Relaxed surfaces of Nb5Se8 (C2/m)

Miller indices refer to the conventional cell with roughly a = 27.4 Å, b = 3.4 Å, c = 6.1 Å, beta = 101.7°. A slab's termination, or an adsorbate's site, needn't be the most stable one. Unless it was free, the lattice is the bulk crystal's, which may come from another functional.

A (100) slab with N added as an adsorbate (1 N, 10 Nb and 16 Se atoms), relaxed in RPBE with the first 14 atoms held:
27
Lattice="6.0402 0 0 0 6.8718 0 0 0 24.8747" pbc="T T F"
Se 4.108 0 6.095
Se 1.077 1.718 6.139
Se 4.108 3.436 6.095
Se 1.077 5.154 6.139
Nb 0.031 0 7.815
Nb 3.133 1.718 7.81
Nb 0.031 3.436 7.815
Nb 3.133 5.154 7.81
Se 4.066 0 9.546
Se 1.133 1.718 9.538
Se 4.066 3.436 9.546
Se 1.133 5.154 9.538
Nb 0 0 11.187
Nb 0 3.436 11.187
Se 4.877 1.718 12.855
Se 4.909 5.153 12.921
Se 1.972 3.439 12.962
Se 1.972 6.869 12.961
Nb 5.96 0.024 14.618
Nb 5.961 3.41 14.618
Nb 2.948 1.718 14.673
Nb 2.916 5.154 14.701
Se 5.1 5.153 16.291
Se 4.946 1.717 16.356
Se 1.785 0.054 16.454
Se 1.786 3.381 16.454
N 2.629 5.155 16.801

A (100) slab with N added as an adsorbate (1 N, 10 Nb and 16 Se atoms, net moment 0.1 μB), relaxed in RPBE with the first 14 atoms held:
27
Lattice="6.0402 0 0 0 6.8718 0 0 0 24.8747" pbc="T T F"
Se 4.108 0 6.095
Se 1.077 1.718 6.139
Se 4.108 3.436 6.095
Se 1.077 5.154 6.139
Nb 0.031 0 7.815
Nb 3.133 1.718 7.81
Nb 0.031 3.436 7.815
Nb 3.133 5.154 7.81
Se 4.066 0 9.546
Se 1.133 1.718 9.538
Se 4.066 3.436 9.546
Se 1.133 5.154 9.538
Nb 0 0 11.187
Nb 0 3.436 11.187
Se 2.015 0 12.789
Se 4.953 1.726 12.847
Se 4.953 5.146 12.847
Se 1.905 3.436 13.048
Nb 0.008 0 14.544
Nb 2.957 1.594 14.589
Nb 2.957 5.278 14.589
Nb 0.202 3.436 15.178
Se 1.913 0 16.337
Se 4.898 1.496 16.305
Se 4.898 5.376 16.305
Se 2.559 3.436 16.463
N 0.732 3.436 16.952

A (100) slab with N added as an adsorbate (1 N, 10 Nb and 16 Se atoms), relaxed in RPBE with the first 14 atoms held:
27
Lattice="6.0402 0 0 0 6.8718 0 0 0 24.8747" pbc="T T F"
Se 4.108 0 6.095
Se 1.077 1.718 6.139
Se 4.108 3.436 6.095
Se 1.077 5.154 6.139
Nb 0.031 0 7.815
Nb 3.133 1.718 7.81
Nb 0.031 3.436 7.815
Nb 3.133 5.154 7.81
Se 4.066 0 9.546
Se 1.133 1.718 9.538
Se 4.066 3.436 9.546
Se 1.133 5.154 9.538
Nb 0 0 11.187
Nb 0 3.436 11.187
Se 4.889 1.654 12.794
Se 4.889 5.218 12.794
Se 1.857 3.436 12.874
Se 1.92 0 13.006
Nb 5.937 0 14.703
Nb 2.875 1.768 14.733
N 4.022 3.436 14.712
Nb 2.875 5.104 14.733
Nb 6.01 3.436 14.771
Se 1.915 0 16.415
Se 4.993 1.608 16.464
Se 4.993 5.264 16.464
Se 1.803 3.436 16.567

A (100) slab with S added as an adsorbate (10 Nb, 1 S and 16 Se atoms), relaxed in RPBE with the first 14 atoms held:
27
Lattice="6.0402 0 0 0 6.8718 0 0 0 24.8747" pbc="T T F"
Se 4.108 0 6.095
Se 1.077 1.718 6.139
Se 4.108 3.436 6.095
Se 1.077 5.154 6.139
Nb 0.031 0 7.815
Nb 3.133 1.718 7.81
Nb 0.031 3.436 7.815
Nb 3.133 5.154 7.81
Se 4.066 0 9.546
Se 1.133 1.718 9.538
Se 4.066 3.436 9.546
Se 1.133 5.154 9.538
Nb 0 0 11.187
Nb 0 3.436 11.187
Se 4.941 1.72 12.941
Se 1.987 3.443 12.857
Se 4.908 5.156 12.857
Se 1.987 6.87 12.857
Nb 2.861 1.72 14.598
Nb 0.02 3.5 14.595
Nb 2.908 5.156 14.607
Nb 0.018 6.816 14.596
Se 4.976 1.723 16.21
Se 1.946 3.443 16.339
Se 4.977 5.157 16.286
Se 1.945 6.869 16.338
S 4.997 1.733 18.331

A (100) slab with C added as an adsorbate (1 C, 10 Nb and 16 Se atoms), relaxed in RPBE with the first 18 atoms held:
27
Lattice="6.0402 0 0 0 6.8718 0 0 0 24.8747" pbc="T T F"
Se 4.108 0 6.095
Se 1.077 1.718 6.139
Se 4.108 3.436 6.095
Se 1.077 5.154 6.139
Nb 0.031 0 7.815
Nb 3.133 1.718 7.81
Nb 0.031 3.436 7.815
Nb 3.133 5.154 7.81
Se 4.066 0 9.546
Se 1.133 1.718 9.538
Se 4.066 3.436 9.546
Se 1.133 5.154 9.538
Nb 0 0 11.187
Nb 0 3.436 11.187
Se 1.974 0 12.829
Se 4.907 1.718 12.837
Se 1.974 3.436 12.829
Se 4.907 5.154 12.837
Nb 2.905 5.154 14.513
Nb 2.962 1.718 14.579
Nb 5.995 3.439 14.561
Nb 5.995 6.869 14.561
Se 5.004 1.718 16.269
Se 1.928 0.019 16.38
Se 1.928 3.417 16.38
Se 4.959 5.154 16.369
C 2.957 5.154 16.7

A (100) slab with C added as an adsorbate (1 C, 10 Nb and 16 Se atoms, net moment 0.3 μB), relaxed in RPBE with the first 18 atoms held:
27
Lattice="6.0402 0 0 0 6.8718 0 0 0 24.8747" pbc="T T F"
Se 4.108 0 6.095
Se 1.077 1.718 6.139
Se 4.108 3.436 6.095
Se 1.077 5.154 6.139
Nb 0.031 0 7.815
Nb 3.133 1.718 7.81
Nb 0.031 3.436 7.815
Nb 3.133 5.154 7.81
Se 4.066 0 9.546
Se 1.133 1.718 9.538
Se 4.066 3.436 9.546
Se 1.133 5.154 9.538
Nb 0 0 11.187
Nb 0 3.436 11.187
Se 1.974 0 12.829
Se 4.907 1.718 12.837
Se 1.974 3.436 12.829
Se 4.907 5.154 12.837
Nb 2.894 5.172 14.595
Nb 5.85 6.792 14.616
Nb 3.084 1.86 14.657
Nb 0.002 3.417 14.687
C 1.137 1.415 14.927
Se 1.893 0.086 16.317
Se 4.923 5.122 16.337
Se 4.921 1.747 16.445
Se 1.985 3.617 16.427

A (100) slab (10 Nb and 16 Se atoms), relaxed in r2SCAN+rVV10 with the first 10 atoms held:
26
Lattice="6.0402 0 0 0 6.8718 0 0 0 24.8307" pbc="T T F"
Se 4.058 0 10.768
Se 1.117 1.718 10.753
Se 4.058 3.436 10.768
Se 1.117 5.154 10.753
Nb 0 0 12.415
Nb 0 3.436 12.415
Se 1.982 0 14.063
Se 4.923 1.718 14.078
Se 1.982 3.436 14.063
Se 4.923 5.154 14.078
Se 4.098 0 7.385
Se 1.071 1.718 7.428
Se 4.098 3.436 7.385
Se 1.071 5.154 7.428
Nb 0.02 0 9.069
Nb 3.126 1.718 9.069
Nb 0.02 3.436 9.069
Nb 3.126 5.154 9.069
Nb 6.02 0 15.762
Nb 2.914 1.718 15.762
Nb 6.02 3.436 15.762
Nb 2.914 5.154 15.762
Se 1.942 0 17.445
Se 4.969 1.718 17.403
Se 1.942 3.436 17.445
Se 4.969 5.154 17.403

A (111) slab (40 Nb and 64 Se atoms, net moment 2 μB), relaxed in r2SCAN+rVV10 with the first 26 atoms held:
104
Lattice="13.8981 0 0 -1.6324 13.3445 0 0 0 26.4396" pbc="T T F"
Nb 1.715 5.211 12.438
Nb 8.664 5.211 12.438
Nb 5.113 5.22 12.481
Nb 12.062 5.22 12.481
Se 6.819 0.129 12.622
Se 13.768 0.129 12.622
Se 3.276 0.123 12.663
Se 10.225 0.123 12.663
Se -0.071 7.024 13.075
Se 6.878 7.024 13.075
Se 3.407 7.064 13.063
Se 10.356 7.064 13.063
Nb 5.097 1.95 13.22
Nb 12.046 1.95 13.22
Se 1.682 10.222 13.365
Se 5.153 10.181 13.376
Se 8.632 10.222 13.365
Se 12.102 10.181 13.376
Se -0.032 3.778 13.776
Se 3.374 3.772 13.817
Se 6.917 3.778 13.776
Se 10.323 3.772 13.817
Nb -0.104 12.035 14.002
Nb 3.447 12.025 13.959
Nb 6.845 12.035 14.002
Nb 10.396 12.025 13.959
Se 5.216 10.788 6.686
Se 12.156 10.861 6.809
Se 8.624 9.144 7.202
Se 1.788 9.186 7.162
Se -0.095 3.504 7.491
Se 8.324 4.433 7.602
Se 3.934 2.623 7.887
Se 10.551 2.324 7.985
Nb 0.214 10.651 8.331
Nb 7.025 10.64 8.391
Nb 10.215 10.606 8.367
Nb 3.399 10.651 8.386
Nb 1.627 2.128 8.673
Se 0.004 12.91 9.521
Nb 10.223 4.425 9.564
Se 3.535 12.831 9.576
Se 6.919 12.833 9.592
Se 10.437 12.797 9.6
Nb 7.07 4.634 9.654
Nb 3.309 4.284 9.828
Nb 0.158 4.431 9.77
Se 12.079 6.202 9.963
Se 1.753 6.348 10.032
Se 5.144 6.265 9.985
Nb 10.352 1.294 10.179
Se 8.69 6.468 10.211
Nb 3.573 1.348 10.357
Se -0.029 9.523 10.507
Se 3.479 9.472 10.538
Se 6.9 9.467 10.542
Se 10.442 9.474 10.539
Se 5.359 3.106 10.912
Se 12.138 3.107 10.897
Se 8.604 3.051 10.995
Nb 1.751 11.411 11.033
Nb 8.675 11.387 11.032
Nb 5.185 11.391 11.063
Nb 12.129 11.408 11.084
Se 1.59 2.82 11.175
Se 1.651 1.081 15.267
Se 8.544 0.848 15.443
Nb -0.134 5.836 15.404
Nb 3.376 5.831 15.365
Nb 6.82 5.862 15.406
Nb 10.326 5.857 15.364
Se 5.012 0.797 15.542
Se 11.78 0.798 15.53
Se 1.65 7.721 15.922
Se 5.052 7.767 15.887
Se 8.598 7.782 15.911
Se 12.033 7.787 15.92
Nb 13.562 2.557 16.091
Se 6.817 10.775 16.228
Nb 6.811 2.604 16.261
Se -0.137 10.901 16.406
Se 3.431 11.046 16.478
Se 10.367 10.977 16.452
Nb 12.199 12.96 16.609
Nb 1.459 12.818 16.669
Se 5.051 4.41 16.821
Nb 8.44 12.607 16.786
Se 1.626 4.307 16.904
Se 8.57 4.452 16.859
Se 12.003 4.458 16.893
Nb 5.29 12.82 16.876
Nb 1.608 1.765 17.77
Nb 5.086 6.581 18.046
Nb 1.613 6.54 18.082
Nb 8.285 6.661 18.069
Nb 12.313 6.66 18.075
Se 6.602 1.58 18.455
Se 13.198 1.27 18.554
Se 7.19 12.811 18.839
Se 3.347 0.403 18.946
Se 6.686 8.09 19.241
Se 0.022 8.006 19.328
Se 10.298 6.578 19.528
Se 3.36 6.267 19.828

A (201) slab (30 Nb and 48 Se atoms, net moment 1.1 μB), relaxed in r2SCAN+rVV10 with the first 26 atoms held:
78
Lattice="6.8718 0 0 1.718 15.7723 0 0 0 28.5694" pbc="T T F"
Se 1.718 10.963 12.425
Se 5.154 10.963 12.425
Nb 3.436 12.977 12.378
Nb 6.872 12.977 12.378
Se 1.718 3.303 12.993
Se 5.154 3.303 12.993
Se 3.436 15.466 13.055
Se 6.872 15.466 13.055
Se 3.436 7.742 13.578
Se 6.872 7.742 13.578
Nb 1.718 5.809 13.77
Nb 5.154 5.809 13.77
Nb 3.436 10.22 14.285
Nb 6.872 10.22 14.285
Nb 1.718 14.631 14.799
Nb 5.154 14.631 14.799
Se 3.436 12.698 14.992
Se 6.872 12.698 14.992
Se 3.436 4.974 15.514
Se 6.872 4.974 15.514
Se 3.436 1.364 15.576
Se 6.872 1.364 15.576
Se 1.718 9.477 16.145
Se 5.154 9.477 16.145
Nb 3.436 7.463 16.192
Nb 6.872 7.463 16.192
Se 1.736 7.055 6.867
Se 3.428 1.05 7.368
Se 6.845 1.022 7.394
Se 5.189 7.528 7.418
Nb 3.238 9.261 7.746
Nb 7.405 9.115 7.87
Se 6.921 11.657 7.961
Se 3.494 11.78 7.996
Se 3.391 4.228 8.536
Se 6.887 4.171 8.484
Nb 1.71 2.207 8.828
Nb 5.133 2.246 8.838
Nb 7.056 6.67 9.129
Nb 3.026 6.832 9.103
Nb 5.217 11.07 9.838
Nb 1.76 11.075 9.865
Se 3.478 9.163 10.234
Se 6.913 9.109 10.312
Se 1.725 13.649 10.524
Se 5.166 13.626 10.522
Se 3.43 1.53 10.659
Se 6.856 1.52 10.651
Se 5.128 6.067 11.022
Nb 3.442 4.045 11.201
Nb 6.847 4.041 11.191
Se 1.689 6.031 11.152
Nb 1.712 0.622 17.369
Nb 5.179 0.627 17.378
Se 5.183 14.409 17.417
Se 1.744 14.373 17.547
Se 1.724 3.138 17.91
Se 5.17 3.148 17.918
Se 1.706 6.814 18.047
Se 5.147 6.791 18.045
Se 3.393 11.277 18.335
Se 6.83 11.331 18.258
Nb 1.655 9.37 18.731
Nb 5.112 9.365 18.704
Nb 6.688 13.77 19.441
Nb 3.846 13.608 19.466
Nb 6.893 2.422 19.731
Nb 3.444 2.461 19.742
Se 1.763 0.439 20.033
Se 5.139 0.497 20.086
Se 3.377 8.66 20.574
Se 6.823 8.783 20.608
Nb 6.338 11.325 20.7
Nb 3.634 11.179 20.823
Se 1.726 3.618 21.201
Se 5.18 3.646 21.175
Se 1.683 12.912 21.151
Se 5.136 13.385 21.703

A (20-1) slab (20 Nb and 32 Se atoms), relaxed in r2SCAN+rVV10 with the first 20 atoms held:
52
Lattice="6.8718 0 0 1.7179 13.4082 0 0 0 27.8982" pbc="T T F"
Se 3.436 11.528 11.705
Se 6.872 11.528 11.705
Nb 3.436 3.261 11.793
Nb 6.872 3.261 11.793
Se 3.436 1.13 13.332
Se 6.872 1.13 13.332
Nb 3.436 9.409 13.257
Nb 6.872 9.409 13.257
Se 1.718 7.554 13.801
Se 5.154 7.554 13.801
Se 3.436 4.42 14.097
Se 6.872 4.42 14.097
Nb 1.718 2.564 14.641
Nb 5.154 2.564 14.641
Se 1.718 10.844 14.566
Se 5.154 10.844 14.566
Nb 1.718 8.712 16.105
Nb 5.154 8.712 16.105
Se 1.718 0.446 16.193
Se 5.154 0.446 16.193
Nb 3.436 10.548 7.763
Nb 6.872 10.548 7.763
Se 1.719 8.669 7.96
Se 5.155 8.669 7.96
Se 1.719 12.256 8.616
Se 5.155 12.256 8.616
Se 1.718 1.856 10.194
Se 5.154 1.856 10.194
Nb 1.718 10.115 10.21
Nb 5.154 10.115 10.21
Se 3.436 8.283 10.925
Se 6.872 8.283 10.925
Nb 3.436 0.025 10.979
Nb 6.872 0.025 10.979
Se 1.718 5.008 11.147
Se 5.154 5.008 11.147
Se 3.436 6.965 16.751
Se 6.872 6.965 16.751
Nb 1.718 11.949 16.919
Nb 5.154 11.949 16.919
Se 1.718 3.69 16.973
Se 5.154 3.69 16.973
Nb 3.436 1.858 17.688
Nb 6.872 1.858 17.688
Se 3.436 10.117 17.704
Se 6.872 10.117 17.704
Se 1.717 13.126 19.283
Se 5.153 13.126 19.283
Se 3.435 3.304 19.938
Se 6.871 3.304 19.938
Nb 1.717 1.425 20.135
Nb 5.153 1.425 20.135

A (111) slab (40 Nb and 64 Se atoms), relaxed in r2SCAN+rVV10 with the first 52 atoms held:
104
Lattice="13.8981 0 0 -1.6324 13.3445 0 0 0 25.0885" pbc="T T F"
Nb 0.017 4.56 10.305
Nb 3.415 4.57 10.348
Nb 6.966 4.56 10.305
Nb 10.364 4.57 10.348
Se -0.055 12.817 10.53
Se 3.488 12.823 10.489
Se 6.894 12.817 10.53
Se 10.437 12.823 10.489
Se 1.708 6.414 10.93
Se 5.179 6.373 10.942
Se 8.657 6.414 10.93
Se 12.128 6.373 10.942
Nb 3.398 1.3 11.087
Nb 10.347 1.3 11.087
Se 3.455 9.531 11.243
Se 10.404 9.531 11.243
Se -0.016 9.572 11.232
Se 6.933 9.572 11.232
Se 5.218 3.128 11.643
Se 12.167 3.128 11.643
Se 1.675 3.122 11.684
Se 8.624 3.122 11.684
Nb 1.748 11.375 11.826
Nb 8.697 11.375 11.826
Nb 5.146 11.385 11.869
Nb 12.095 11.385 11.869
Nb 1.715 5.211 13.22
Nb 8.664 5.211 13.22
Nb 5.113 5.22 13.262
Nb 12.062 5.22 13.262
Se 3.276 0.123 13.445
Se 6.819 0.129 13.404
Se 10.225 0.123 13.445
Se 13.768 0.129 13.404
Se 3.407 7.064 13.845
Se 10.356 7.064 13.845
Se -0.071 7.024 13.857
Se 6.878 7.024 13.857
Nb 5.097 1.95 14.002
Nb 12.046 1.95 14.002
Se 1.682 10.222 14.147
Se 8.632 10.222 14.147
Se 5.153 10.181 14.158
Se 12.102 10.181 14.158
Se -0.032 3.778 14.558
Se 3.374 3.772 14.599
Se 6.917 3.778 14.558
Se 10.323 3.772 14.599
Nb 3.447 12.025 14.741
Nb 10.396 12.025 14.741
Nb -0.104 12.035 14.784
Nb 6.845 12.035 14.784
Se 0.151 2.09 6.722
Se 7.1 2.09 6.722
Se 1.667 12.29 7.503
Se 8.616 12.289 7.503
Se 5.235 12.104 7.564
Se 12.184 12.104 7.564
Nb 1.564 3.842 7.939
Nb 5.651 3.845 7.936
Nb 8.514 3.842 7.939
Nb 12.6 3.845 7.936
Se 3.577 5.536 7.86
Se 10.527 5.536 7.86
Se 0.088 5.905 7.995
Se 7.037 5.905 7.995
Se 1.758 9.049 8.118
Se 8.707 9.049 8.118
Nb 1.597 0.602 8.258
Nb 8.546 0.601 8.258
Se 5.174 9.001 8.283
Se 12.123 9.001 8.282
Se 3.593 2.379 8.739
Se 10.542 2.379 8.739
Nb 0.028 10.694 8.896
Nb 6.977 10.694 8.896
Nb 3.438 10.714 8.967
Nb 10.387 10.713 8.967
Nb 3.424 5.882 16.122
Nb 10.373 5.882 16.122
Nb -0.115 5.901 16.192
Nb 6.834 5.901 16.192
Se 4.901 0.872 16.349
Se 11.85 0.872 16.349
Nb -0.052 2.649 16.831
Nb 6.897 2.649 16.831
Se 1.688 7.594 16.806
Se 8.637 7.594 16.806
Se 5.104 7.547 16.97
Se 12.053 7.547 16.97
Se -0.176 10.69 17.093
Se 6.774 10.69 17.094
Nb 5.297 12.753 17.149
Nb 12.246 12.754 17.149
Se 3.284 11.059 17.229
Se 10.233 11.059 17.229
Nb 1.211 12.75 17.152
Nb 8.16 12.75 17.152
Se 1.627 4.492 17.524
Se 8.576 4.492 17.524
Se 5.195 4.306 17.585
Se 12.144 4.306 17.585
Se 1.394 1.16 18.366
Se 8.343 1.16 18.366

A (11-1) slab (40 Nb and 64 Se atoms, net moment 2 μB), relaxed in r2SCAN+rVV10 with the first 44 atoms held:
104
Lattice="13.8981 0 0 3.6178 13.0247 0 0 0 26.7259" pbc="T T F"
Nb 1.715 3.296 11.336
Nb 8.664 3.296 11.336
Nb 5.113 3.296 11.38
Nb 12.062 3.296 11.38
Nb 5.146 9.616 11.401
Nb 8.697 9.616 11.357
Nb 12.095 9.616 11.401
Nb 15.646 9.616 11.357
Nb 8.714 12.969 11.369
Nb 15.663 12.969 11.369
Se 6.917 1.601 12.32
Se 13.866 1.601 12.32
Se 3.374 1.586 12.359
Se 10.323 1.586 12.359
Se 6.878 4.921 12.362
Se 13.827 4.921 12.362
Se 3.407 4.963 12.361
Se 10.356 4.963 12.361
Se 5.153 7.931 13.363
Se 12.102 7.931 13.363
Se 8.632 7.973 13.361
Se 15.581 7.973 13.361
Se 5.187 11.308 13.365
Se 8.593 11.293 13.404
Se 12.136 11.308 13.365
Se 15.542 11.293 13.404
Nb 3.414 3.278 14.323
Nb 10.363 3.278 14.323
Nb 3.447 9.598 14.344
Nb 10.396 9.598 14.344
Nb 6.812 3.278 14.366
Nb 13.761 3.278 14.366
Nb 6.845 9.598 14.387
Nb 13.794 9.598 14.387
Nb 10.413 12.95 14.355
Nb 17.362 12.95 14.355
Se 1.667 1.582 15.306
Se 5.073 1.567 15.345
Se 8.616 1.582 15.306
Se 12.022 1.567 15.345
Se 1.628 4.902 15.349
Se 5.106 4.944 15.347
Se 8.577 4.902 15.349
Se 12.055 4.944 15.347
Se 8.618 10.622 6.546
Se 8.874 1.601 7.124
Se 15.634 8.154 7.232
Se 5.311 10.458 7.196
Se 12.186 10.992 7.324
Se 15.664 11.552 7.418
Se 1.786 0.884 8.019
Nb 7.381 12.29 8.126
Nb 13.814 12.85 8.424
Nb 3.294 9.635 8.515
Nb 14.1 9.723 8.482
Nb 7.292 9.642 8.623
Nb 10.085 10.002 8.561
Nb 10.198 3.067 8.781
Se 5.574 0.9 8.881
Nb 7.438 2.841 8.884
Nb 14.335 2.826 8.983
Se 5.287 4.348 9.03
Se 2.007 4.709 9.114
Se 12.295 4.661 9.099
Se 12.127 1.466 9.326
Nb 3.429 2.48 9.253
Se 8.665 5.001 9.292
Se 10.387 8.021 10.118
Se 13.868 7.982 10.336
Se 3.468 7.922 10.351
Se 6.91 7.909 10.421
Se 3.5 11.355 10.363
Se 6.859 11.336 10.48
Se 10.495 11.398 10.513
Se 13.794 11.356 10.494
Se 6.965 11.398 16.24
Se 6.957 7.895 16.345
Se 13.683 7.851 16.311
Se 13.748 11.348 16.295
Se 10.297 7.962 16.384
Se 10.261 11.353 16.381
Se 3.336 11.251 16.471
Se 3.392 8.019 16.589
Nb 15.233 9.543 17.235
Nb 5.381 9.64 17.203
Nb 1.543 0.032 17.293
Nb 8.411 0.065 17.299
Nb 5.059 3.278 17.296
Nb 12.011 3.273 17.296
Nb 1.569 3.267 17.375
Nb 8.506 3.287 17.375
Nb 11.987 9.641 17.365
Nb 8.593 9.676 17.393
Se 10.235 1.472 18.336
Se 3.311 1.473 18.353
Se 6.725 1.516 18.399
Se 13.711 1.488 18.351
Se 3.333 4.751 18.417
Se 6.778 4.788 18.415
Se 10.287 4.753 18.414
Se 13.726 4.768 18.417
Se 13.911 9.707 19.261
Se 10.313 9.845 19.297
Se 6.65 9.912 19.271

A (31-1) slab (40 Nb and 64 Se atoms), relaxed in r2SCAN+rVV10 with the first 42 atoms held:
104
Lattice="13.8981 0 0 -5.0301 13.3809 0 0 0 25.6913" pbc="T T F"
Nb 5.267 2.59 11.014
Nb 12.216 2.59 11.014
Nb 1.716 2.581 11.056
Nb 8.665 2.581 11.056
Se 0.057 7.34 11.117
Se 7.006 7.34 11.117
Se 3.535 7.382 11.124
Se 10.484 7.382 11.124
Se -0.024 0.694 11.628
Se 3.519 0.718 11.594
Se 6.925 0.694 11.628
Se 10.468 0.718 11.594
Se -3.453 10.609 11.907
Se 0.09 10.632 11.872
Se 3.496 10.609 11.907
Se 7.039 10.632 11.872
Se 3.48 3.945 12.377
Se 10.43 3.945 12.377
Se 0.01 3.986 12.384
Se 6.959 3.986 12.384
Nb -1.649 8.746 12.445
Nb 5.3 8.746 12.445
Nb 1.749 8.736 12.487
Nb 8.698 8.736 12.487
Nb -1.632 12.011 13.204
Nb 5.317 12.011 13.204
Nb 0.017 1.906 13.921
Nb 6.966 1.906 13.921
Nb 3.415 1.896 13.963
Nb 10.364 1.896 13.963
Se -1.715 6.697 14.031
Se 1.756 6.655 14.024
Se 5.234 6.697 14.031
Se 8.705 6.655 14.024
Se 1.675 0.01 14.535
Se 5.218 0.033 14.501
Se 8.624 0.01 14.535
Se 12.167 0.033 14.501
Se -1.754 9.924 14.814
Se 1.789 9.947 14.779
Se 5.195 9.924 14.814
Se 8.738 9.947 14.779
Se 1.387 1.742 6.901
Se 8.336 1.742 6.901
Se -1.601 8.132 8.199
Se 5.349 8.132 8.199
Se 1.854 8.202 8.178
Se 8.803 8.202 8.178
Nb -0.13 3.281 8.367
Nb 6.819 3.281 8.367
Se 4.866 1.302 8.494
Se 11.815 1.302 8.494
Nb 2.906 2.878 8.654
Nb 9.855 2.878 8.654
Se -1.494 11.321 8.776
Se 5.455 11.321 8.776
Se 1.961 11.482 8.908
Se 8.91 11.482 8.908
Nb 0.323 0.8 9.061
Nb 7.272 0.8 9.061
Se 4.812 4.608 9.291
Se 11.761 4.608 9.291
Se 1.463 4.805 9.474
Se 8.412 4.805 9.474
Nb -3.299 9.416 9.523
Nb 3.65 9.416 9.523
Nb 0.15 9.393 9.584
Nb 7.099 9.393 9.584
Nb -2.968 12.5 10.333
Nb 3.981 12.5 10.333
Se 5.194 3.231 15.305
Se 12.143 3.231 15.305
Se 1.698 3.291 15.292
Se 8.647 3.291 15.292
Nb 0.059 8.049 15.391
Nb 7.008 8.049 15.391
Nb 3.458 8.041 15.47
Nb 10.407 8.041 15.47
Nb 0.039 11.415 16.178
Nb 6.989 11.415 16.178
Nb 1.677 1.242 16.83
Nb 8.626 1.242 16.83
Nb 5.125 1.2 16.894
Nb 12.074 1.2 16.894
Se 3.487 5.745 16.885
Se 10.436 5.745 16.885
Se 0.017 5.927 17.027
Se 6.966 5.927 17.027
Se -1.685 12.667 17.486
Se 1.837 12.656 17.463
Se 5.264 12.667 17.486
Se 8.786 12.656 17.463
Se 0.019 9.269 17.762
Se 6.968 9.269 17.762
Se -3.462 9.449 17.784
Se 3.487 9.449 17.784
Nb -1.907 7.465 17.851
Nb 1.938 7.46 17.871
Nb 5.042 7.465 17.851
Nb 8.887 7.46 17.871
Se -0.057 2.442 18.246
Se 6.892 2.442 18.246
Se 3.394 2.464 18.255
Se 10.343 2.464 18.255
